Relaxed structures from a DFT study of cyclo[C(CH2CH3)(SiH)CHCHCHCH] adsorbed on Ni/Si-terminated NiSi(111)

They can include metastable forms and reference structures, such as a clean host or a free molecule. Learned potentials proposed many of the starting structures, and made any amorphous part.

A slab (C7H10Ni42Si49), relaxed in rev-vdW-DF2 with the first 51 atoms held:
108
Lattice="12.2077 0 0 -3.6401 9.4845 0 0 0 27.5" pbc="T T F"
Si 10.925 0.632 6
Si 5.643 3.794 6
Si 0.36 6.955 6
Ni 10.224 2.833 6.214
Ni 4.942 5.995 6.214
Ni -0.341 9.156 6.214
Si 5.426 0.475 6.349
Si 0.144 3.637 6.349
Si 7.069 6.798 6.349
Si 1.746 1.488 6.425
Si 8.671 4.65 6.425
Si 3.389 7.811 6.425
Ni 3.874 2.291 6.56
Ni -1.409 5.453 6.56
Ni 5.516 8.614 6.56
Si 8.455 1.331 6.774
Si 3.172 4.492 6.774
Si -2.11 7.654 6.774
Ni 6.365 2.25 7.511
Ni 1.083 5.412 7.511
Ni 8.008 8.573 7.511
Ni -0.119 1.743 7.78
Ni 6.806 4.905 7.78
Ni 1.523 8.066 7.78
Si 9.998 2.662 8.517
Si 4.716 5.824 8.517
Si -0.567 8.985 8.517
Ni 2.372 1.702 8.731
Ni 9.297 4.863 8.731
Ni 4.015 8.025 8.731
Si 6.102 0.357 8.942
Si 4.499 2.505 8.866
Si 0.82 3.518 8.942
Si -0.783 5.667 8.866
Si 7.745 6.68 8.942
Si 6.142 8.828 8.866
Ni 8.229 1.16 9.077
Ni 2.947 4.321 9.077
Ni -2.336 7.483 9.077
Si 0.603 0.2 9.291
Si 7.528 3.361 9.291
Si 2.246 6.522 9.291
Ni 10.721 1.119 10.028
Ni 5.438 4.28 10.028
Ni 0.156 7.441 10.028
Ni 4.236 0.612 10.296
Ni -1.046 3.773 10.296
Ni 5.879 6.934 10.296
Si 2.147 1.531 11.033
Si 9.072 4.692 11.033
Si 3.789 7.854 11.033
Ni 6.726 0.554 11.24
Ni 8.368 6.894 11.238
Si 8.867 1.335 11.415
Si 5.194 2.378 11.389
Ni 1.408 3.726 11.367
Si 3.545 4.504 11.407
Si -1.702 7.653 11.4
Si -0.081 5.548 11.499
Si 6.817 8.695 11.467
Ni 7.333 3.167 11.554
Ni 2.05 6.343 11.601
Ni -3.256 9.48 11.584
Si -0.312 2.196 11.771
Si 6.649 5.386 11.789
Si 1.299 8.55 11.777
Ni 9.794 3.122 12.521
Ni -0.823 9.441 12.533
Ni 4.471 6.254 12.588
Ni 3.341 2.556 12.775
Ni -1.974 5.784 12.848
Ni 4.912 8.916 12.831
Si 6.534 0.228 13.609
Ni 5.806 2.446 13.573
Si 8.183 6.607 13.637
Ni 7.346 8.829 13.701
Ni 0.573 5.81 13.785
Si 7.907 3.161 13.914
Si 4.36 4.266 13.93
Si 0.908 0.018 13.952
Si 9.486 1.209 14.04
Ni -0.524 1.819 13.97
Si 1.489 2.938 14.031
Si -0.909 4.076 13.99
Ni 6.505 4.99 14.015
Si 2.723 6.841 14.028
Si -1.11 7.564 14.043
Ni 1.022 8.309 13.959
Si 4.186 0.991 14.247
Si 5.779 7.261 14.237
Si 1.39 4.698 15.598
C 4.17 4.487 15.819
C 5.456 5.304 15.847
C 3.459 6.734 15.846
C 5.004 6.77 15.91
H 4.261 3.47 16.234
C 3.043 5.343 16.387
H 2.991 7.56 16.406
H 6.243 5 16.55
H 0.414 4.374 16.697
H 5.399 7.323 16.776
C 2.985 5.342 17.931
H 2.022 3.393 18.199
H 2.128 5.963 18.245
H 3.888 5.855 18.31
H 3.789 3.36 18.389
C 2.886 3.96 18.577
H 2.773 4.051 19.667

A slab (C7H10Ni42Si49), relaxed in rev-vdW-DF2 with the first 51 atoms held:
108
Lattice="12.2077 0 0 -3.6401 9.4845 0 0 0 27.5" pbc="T T F"
Si 10.925 0.632 6
Si 5.643 3.794 6
Si 0.36 6.955 6
Ni 10.224 2.833 6.214
Ni 4.942 5.995 6.214
Ni -0.341 9.156 6.214
Si 5.426 0.475 6.349
Si 0.144 3.637 6.349
Si 7.069 6.798 6.349
Si 1.746 1.488 6.425
Si 8.671 4.65 6.425
Si 3.389 7.811 6.425
Ni 3.874 2.291 6.56
Ni -1.409 5.453 6.56
Ni 5.516 8.614 6.56
Si 8.455 1.331 6.774
Si 3.172 4.492 6.774
Si -2.11 7.654 6.774
Ni 6.365 2.25 7.511
Ni 1.083 5.412 7.511
Ni 8.008 8.573 7.511
Ni -0.119 1.743 7.78
Ni 6.806 4.905 7.78
Ni 1.523 8.066 7.78
Si 9.998 2.662 8.517
Si 4.716 5.824 8.517
Si -0.567 8.985 8.517
Ni 2.372 1.702 8.731
Ni 9.297 4.863 8.731
Ni 4.015 8.025 8.731
Si 6.102 0.357 8.942
Si 4.499 2.505 8.866
Si 0.82 3.518 8.942
Si -0.783 5.667 8.866
Si 7.745 6.68 8.942
Si 6.142 8.828 8.866
Ni 8.229 1.16 9.077
Ni 2.947 4.321 9.077
Ni -2.336 7.483 9.077
Si 0.603 0.2 9.291
Si 7.528 3.361 9.291
Si 2.246 6.522 9.291
Ni 10.721 1.119 10.028
Ni 5.438 4.28 10.028
Ni 0.156 7.441 10.028
Ni 4.236 0.612 10.296
Ni -1.046 3.773 10.296
Ni 5.879 6.934 10.296
Si 2.147 1.531 11.033
Si 9.072 4.692 11.033
Si 3.789 7.854 11.033
Ni 6.735 0.55 11.191
Ni 1.45 3.736 11.238
Ni 8.358 6.897 11.244
Si 8.859 1.335 11.426
Si 3.584 4.541 11.448
Si -1.701 7.627 11.424
Si 5.188 2.373 11.451
Si 6.796 8.696 11.487
Ni 0.38 0.002 11.58
Ni 7.315 3.168 11.576
Si -0.057 5.527 11.563
Ni 2.071 6.361 11.618
Si 6.642 5.386 11.746
Si 1.303 8.553 11.748
Si -0.332 2.217 11.765
Ni -0.826 9.437 12.532
Ni 9.773 3.126 12.553
Ni 4.522 6.308 12.626
Ni 3.305 2.578 12.776
Ni -1.945 5.733 12.893
Ni 4.885 8.884 12.909
Si 6.504 0.372 13.531
Si 1.262 3.304 13.567
Si 8.207 6.547 13.641
Ni 5.707 2.527 13.712
Ni 7.378 8.811 13.688
Si 0.935 0.026 13.945
Ni 6.462 4.962 13.904
Ni 0.64 5.608 13.888
Ni 1.037 8.276 13.906
Si 9.511 1.204 14.021
Ni -0.506 1.835 13.956
Si 7.864 3.143 13.954
Si 4.238 4.364 14.008
Si 3.062 7.362 14.049
Si -1.067 7.518 14.051
Si 4.118 0.969 14.245
Si -1.048 4.061 14.262
Si 5.907 7.198 14.329
Si 2.347 4.838 15.372
C 3.585 7.345 15.921
H 2.113 3.551 16.138
C 5.121 7.274 16.106
H 3.187 8.3 16.306
H 5.535 8.194 16.56
C 2.959 6.157 16.698
C 5.317 6.073 16.977
H 1.115 7.197 17.058
C 4.149 5.495 17.322
H 6.303 5.726 17.294
C 1.837 6.604 17.648
H 0.553 4.837 17.664
H 4.066 4.606 17.951
C 1.097 5.481 18.372
H 2.282 7.298 18.386
H 1.783 4.84 18.946
H 0.361 5.896 19.074

A slab (C7H10Ni42Si49), relaxed in rev-vdW-DF2 with the first 51 atoms held:
108
Lattice="12.2077 0 0 -3.6401 9.4845 0 0 0 27.5" pbc="T T F"
Si 10.925 0.632 6
Si 5.643 3.794 6
Si 0.36 6.955 6
Ni 10.224 2.833 6.214
Ni 4.942 5.995 6.214
Ni -0.341 9.156 6.214
Si 5.426 0.475 6.349
Si 0.144 3.637 6.349
Si 7.069 6.798 6.349
Si 1.746 1.488 6.425
Si 8.671 4.65 6.425
Si 3.389 7.811 6.425
Ni 3.874 2.291 6.56
Ni -1.409 5.453 6.56
Ni 5.516 8.614 6.56
Si 8.455 1.331 6.774
Si 3.172 4.492 6.774
Si -2.11 7.654 6.774
Ni 6.365 2.25 7.511
Ni 1.083 5.412 7.511
Ni 8.008 8.573 7.511
Ni -0.119 1.743 7.78
Ni 6.806 4.905 7.78
Ni 1.523 8.066 7.78
Si 9.998 2.662 8.517
Si 4.716 5.824 8.517
Si -0.567 8.985 8.517
Ni 2.372 1.702 8.731
Ni 9.297 4.863 8.731
Ni 4.015 8.025 8.731
Si 6.102 0.357 8.942
Si 4.499 2.505 8.866
Si 0.82 3.518 8.942
Si -0.783 5.667 8.866
Si 7.745 6.68 8.942
Si 6.142 8.828 8.866
Ni 8.229 1.16 9.077
Ni 2.947 4.321 9.077
Ni -2.336 7.483 9.077
Si 0.603 0.2 9.291
Si 7.528 3.361 9.291
Si 2.246 6.522 9.291
Ni 10.721 1.119 10.028
Ni 5.438 4.28 10.028
Ni 0.156 7.441 10.028
Ni 4.236 0.612 10.296
Ni -1.046 3.773 10.296
Ni 5.879 6.934 10.296
Si 2.147 1.531 11.033
Si 9.072 4.692 11.033
Si 3.789 7.854 11.033
Ni 6.715 0.574 11.244
Ni 1.452 3.712 11.19
Ni 8.375 6.898 11.238
Si 8.864 1.304 11.424
Si 3.576 4.496 11.425
Si -1.699 7.702 11.449
Si 5.153 2.373 11.487
Si -0.096 5.535 11.452
Ni 0.428 0.038 11.618
Ni 7.305 3.164 11.581
Ni 2.032 6.329 11.576
Si 6.868 8.689 11.563
Si -0.34 2.231 11.747
Si 1.359 8.548 11.747
Si 6.593 5.379 11.765
Ni 9.739 3.115 12.532
Ni 4.489 6.287 12.553
Ni -0.761 9.47 12.627
Ni -1.979 5.742 12.779
Ni 3.242 2.562 12.909
Ni 4.979 8.895 12.893
Si 1.221 3.537 13.53
Si 6.564 0.226 13.642
Si 8.185 6.469 13.568
Ni 5.734 2.488 13.689
Ni 0.423 5.691 13.714
Ni -0.607 1.955 13.906
Si 7.859 3.187 13.946
Ni 1.18 8.125 13.905
Ni 7.558 8.773 13.889
Si 1.42 1.045 14.046
Si 4.227 4.365 14.021
Ni 6.417 4.996 13.956
Si 2.581 6.306 13.955
Si -1.045 7.528 14.012
Si 9.497 1.195 14.051
Si -1.164 4.132 14.244
Si 4.264 0.874 14.332
Si 5.874 7.222 14.263
Si -2.94 8.008 15.372
C 1.94 1.03 15.918
C 3.474 0.953 16.107
H 9.031 6.726 16.144
H 1.546 1.989 16.297
H 3.891 1.873 16.558
C -2.336 9.334 16.696
H 11.672 0.904 17.033
C 0.021 9.241 16.986
C -1.151 8.672 17.332
H 1.003 8.893 17.311
C 0.176 0.307 17.633
H 7.445 8.035 17.64
H -1.242 7.789 17.968
H 0.619 1 18.373
C 7.987 8.678 18.352
H 8.662 8.034 18.936
H 7.246 9.101 19.044

A slab (C7H10Ni42Si49), relaxed in rev-vdW-DF2 with the first 51 atoms held:
108
Lattice="12.2077 0 0 -3.6401 9.4845 0 0 0 27.5" pbc="T T F"
Si 10.925 0.632 6
Si 5.643 3.794 6
Si 0.36 6.955 6
Ni 10.224 2.833 6.214
Ni 4.942 5.995 6.214
Ni -0.341 9.156 6.214
Si 5.426 0.475 6.349
Si 0.144 3.637 6.349
Si 7.069 6.798 6.349
Si 1.746 1.488 6.425
Si 8.671 4.65 6.425
Si 3.389 7.811 6.425
Ni 3.874 2.291 6.56
Ni -1.409 5.453 6.56
Ni 5.516 8.614 6.56
Si 8.455 1.331 6.774
Si 3.172 4.492 6.774
Si -2.11 7.654 6.774
Ni 6.365 2.25 7.511
Ni 1.083 5.412 7.511
Ni 8.008 8.573 7.511
Ni -0.119 1.743 7.78
Ni 6.806 4.905 7.78
Ni 1.523 8.066 7.78
Si 9.998 2.662 8.517
Si 4.716 5.824 8.517
Si -0.567 8.985 8.517
Ni 2.372 1.702 8.731
Ni 9.297 4.863 8.731
Ni 4.015 8.025 8.731
Si 6.102 0.357 8.942
Si 4.499 2.505 8.866
Si 0.82 3.518 8.942
Si -0.783 5.667 8.866
Si 7.745 6.68 8.942
Si 6.142 8.828 8.866
Ni 8.229 1.16 9.077
Ni 2.947 4.321 9.077
Ni -2.336 7.483 9.077
Si 0.603 0.2 9.291
Si 7.528 3.361 9.291
Si 2.246 6.522 9.291
Ni 10.721 1.119 10.028
Ni 5.438 4.28 10.028
Ni 0.156 7.441 10.028
Ni 4.236 0.612 10.296
Ni -1.046 3.773 10.296
Ni 5.879 6.934 10.296
Si 2.147 1.531 11.033
Si 9.072 4.692 11.033
Si 3.789 7.854 11.033
Ni 1.44 3.728 11.2
Ni 8.367 6.898 11.243
Ni 6.714 0.557 11.268
Si 8.865 1.352 11.42
Si 5.163 2.383 11.404
Si 3.56 4.531 11.387
Si -1.691 7.692 11.435
Si -0.098 5.53 11.506
Si 6.811 8.702 11.488
Ni 0.38 0.015 11.592
Ni 7.314 3.163 11.58
Ni 2.036 6.352 11.585
Si -0.307 2.235 11.79
Si 6.632 5.391 11.804
Si 1.267 8.549 11.796
Ni 9.803 3.153 12.538
Ni 2.801 0 12.632
Ni 4.459 6.29 12.589
Ni 3.303 2.593 12.776
Ni -1.99 5.791 12.86
Ni 4.89 8.945 12.857
Si 6.477 0.224 13.62
Ni 5.819 2.513 13.617
Si 1.3 3.453 13.582
Si 8.156 6.64 13.628
Ni 0.552 5.766 13.72
Ni 7.323 8.857 13.729
Si 7.922 3.241 13.916
Si 4.276 4.322 13.873
Si 0.878 0.097 13.973
Si 9.486 1.254 14.021
Ni -0.527 1.91 13.98
Ni 6.473 5.028 14.049
Ni 1.036 8.319 14.008
Si 2.683 6.781 14.083
Si -1.097 7.555 14.052
Si -1.006 4.141 14.215
Si 5.744 7.288 14.276
Si 4.106 1.079 14.396
C 3.639 4.689 15.66
Si 5.379 2.477 15.843
C 3.572 6.232 15.756
H 2.693 4.186 15.902
C 5.056 6.652 15.947
C 5.858 5.319 16.016
C 4.859 4.239 16.487
H 6.784 5.387 16.604
H 2.947 6.581 16.595
H 6.286 1.775 16.817
H 5.187 7.325 16.809
C 4.641 4.267 18.011
H 2.581 3.535 18.087
H 3.804 2.257 18.233
H 4.378 5.298 18.311
C 3.569 3.298 18.51
H 5.605 4.041 18.502
H 3.483 3.337 19.605

A slab (C7H10Ni42Si49), relaxed in rev-vdW-DF2 with the first 51 atoms held:
108
Lattice="12.2077 0 0 -3.6401 9.4845 0 0 0 27.5" pbc="T T F"
Si 10.925 0.632 6
Si 5.643 3.794 6
Si 0.36 6.955 6
Ni 10.224 2.833 6.214
Ni 4.942 5.995 6.214
Ni -0.341 9.156 6.214
Si 5.426 0.475 6.349
Si 0.144 3.637 6.349
Si 7.069 6.798 6.349
Si 1.746 1.488 6.425
Si 8.671 4.65 6.425
Si 3.389 7.811 6.425
Ni 3.874 2.291 6.56
Ni -1.409 5.453 6.56
Ni 5.516 8.614 6.56
Si 8.455 1.331 6.774
Si 3.172 4.492 6.774
Si -2.11 7.654 6.774
Ni 6.365 2.25 7.511
Ni 1.083 5.412 7.511
Ni 8.008 8.573 7.511
Ni -0.119 1.743 7.78
Ni 6.806 4.905 7.78
Ni 1.523 8.066 7.78
Si 9.998 2.662 8.517
Si 4.716 5.824 8.517
Si -0.567 8.985 8.517
Ni 2.372 1.702 8.731
Ni 9.297 4.863 8.731
Ni 4.015 8.025 8.731
Si 6.102 0.357 8.942
Si 4.499 2.505 8.866
Si 0.82 3.518 8.942
Si -0.783 5.667 8.866
Si 7.745 6.68 8.942
Si 6.142 8.828 8.866
Ni 8.229 1.16 9.077
Ni 2.947 4.321 9.077
Ni -2.336 7.483 9.077
Si 0.603 0.2 9.291
Si 7.528 3.361 9.291
Si 2.246 6.522 9.291
Ni 10.721 1.119 10.028
Ni 5.438 4.28 10.028
Ni 0.156 7.441 10.028
Ni 4.236 0.612 10.296
Ni -1.046 3.773 10.296
Ni 5.879 6.934 10.296
Si 2.147 1.531 11.033
Si 9.072 4.692 11.033
Si 3.789 7.854 11.033
Ni 6.727 0.554 11.238
Ni 8.367 6.893 11.24
Si 8.869 1.336 11.416
Si 5.198 2.378 11.388
Ni 1.411 3.726 11.366
Si 3.546 4.506 11.406
Si -1.702 7.655 11.401
Si -0.083 5.545 11.504
Si 6.816 8.695 11.468
Ni 7.334 3.167 11.554
Ni 2.048 6.343 11.605
Ni -3.257 9.482 11.584
Si -0.313 2.2 11.774
Si 6.648 5.385 11.791
Si 1.298 8.551 11.777
Ni 9.793 3.126 12.523
Ni -0.826 9.444 12.536
Ni 4.472 6.254 12.585
Ni 3.345 2.556 12.768
Ni -1.979 5.787 12.847
Ni 4.91 8.918 12.832
Si 6.532 0.233 13.605
Ni 5.804 2.452 13.575
Si 8.179 6.608 13.639
Ni 7.344 8.835 13.701
Ni 0.559 5.815 13.792
Si 7.904 3.169 13.913
Si 4.352 4.266 13.94
Si 0.905 0.028 13.953
Si 9.484 1.213 14.04
Ni -0.527 1.828 13.971
Si 1.484 2.96 13.996
Si -0.93 4.085 14.016
Ni 6.495 4.993 14.018
Si 2.723 6.854 14.013
Si -1.116 7.567 14.045
Ni 1.017 8.314 13.958
Si 4.184 0.995 14.246
Si 5.78 7.265 14.237
Si 1.377 4.699 15.593
C 4.137 4.497 15.825
C 5.434 5.301 15.847
C 3.454 6.753 15.833
C 4.997 6.772 15.906
H 4.21 3.49 16.27
C 3.018 5.375 16.382
H 2.996 7.599 16.367
H 6.217 4.991 16.55
H 0.454 4.252 16.696
H 5.391 7.319 16.777
C 2.969 5.326 17.925
H 2.732 4.292 18.231
H 0.953 6.131 18.189
H 3.985 5.533 18.31
H 2.239 7.341 18.37
C 1.974 6.292 18.567
H 1.951 6.158 19.657
